Relaxed crystal structures

Na2Al2O(BO3)2 (C2), relaxed in r2SCAN:
{"group": "C2", "cell": {"a": 4.809, "b": 8.36, "c": 7.642, "beta": 90.26}, "sites": [["Na", "2a", 0, 0, 0], ["Na", "2b", 0, 0.0117, 0.5], ["Al", "4c", 0.0049, 0.3475, 0.7756], ["B", "4c", 0.0071, 0.6774, 0.7061], ["O", "2a", 0, 0.3621, 0], ["O", "4c", 0.1197, 0.5309, 0.3044], ["O", "4c", 0.1491, 0.8149, 0.2882], ["O", "4c", 0.2078, 0.1873, 0.2893]]}

Na2Al2O(BO3)2 (R3), relaxed in r2SCAN:
{"group": "R3", "cell": {"a": 4.841, "c": 22.998}, "sites": [["Na", "3a", 0, 0, 0], ["Na", "3a", 0, 0, 0.1509], ["Al", "3a", "1/3", "2/3", 0.0961], ["Al", "3a", "2/3", "1/3", 0.9126], ["B", "3a", "2/3", "1/3", 0.073], ["B", "3a", "1/3", "2/3", 0.9402], ["O", "3a", 0, 0, 0.5041], ["O", "9b", 0.3918, 0.3513, 0.0736], ["O", "9b", 0.5967, 0.632, 0.9393]]}

NaCaBO3 (P-62m), relaxed in r2SCAN:
{"group": "P-62m", "cell": {"a": 8.66, "c": 3.469}, "sites": [["Na", "3f", 0.3454, 0, 0], ["Ca", "3g", 0.6812, 0, 0.5], ["B", "1b", 0, 0, 0.5], ["B", "2c", "1/3", "2/3", 0], ["O", "3g", 0.1602, 0, 0.5], ["O", "6j", 0.1841, 0.6854, 0]]}

NaCaBO3 (C2/c), relaxed in r2SCAN:
{"group": "C2/c", "cell": {"a": 5.117, "b": 9.448, "c": 6.199, "beta": 102.34}, "sites": [["Ca", "4a", 0, 0, 0], ["Na", "4e", 0, 0.6772, 0.25], ["B", "4e", 0, 0.327, 0.25], ["O", "4e", 0, 0.1806, 0.25], ["O", "8f", 0.206, 0.3988, 0.1871]]}

NaCaBO3 (P63/m), relaxed in r2SCAN:
{"group": "P6_3/m", "cell": {"a": 5.284, "c": 6.278}, "sites": [["Na", "2c", "1/3", "2/3", 0.25], ["Ca", "2b", 0, 0, 0], ["B", "2d", "2/3", "1/3", 0.25], ["O", "6h", 0.3733, 0.1242, 0.25]]}

LiMgBO3 (P63/m), relaxed in r2SCAN:
{"group": "P6_3/m", "cell": {"a": 4.807, "c": 5.505}, "sites": [["Li", "2c", "1/3", "2/3", 0.25], ["Mg", "2b", 0, 0, 0], ["B", "2d", "2/3", "1/3", 0.25], ["O", "6h", 0.3595, 0.0718, 0.25]]}
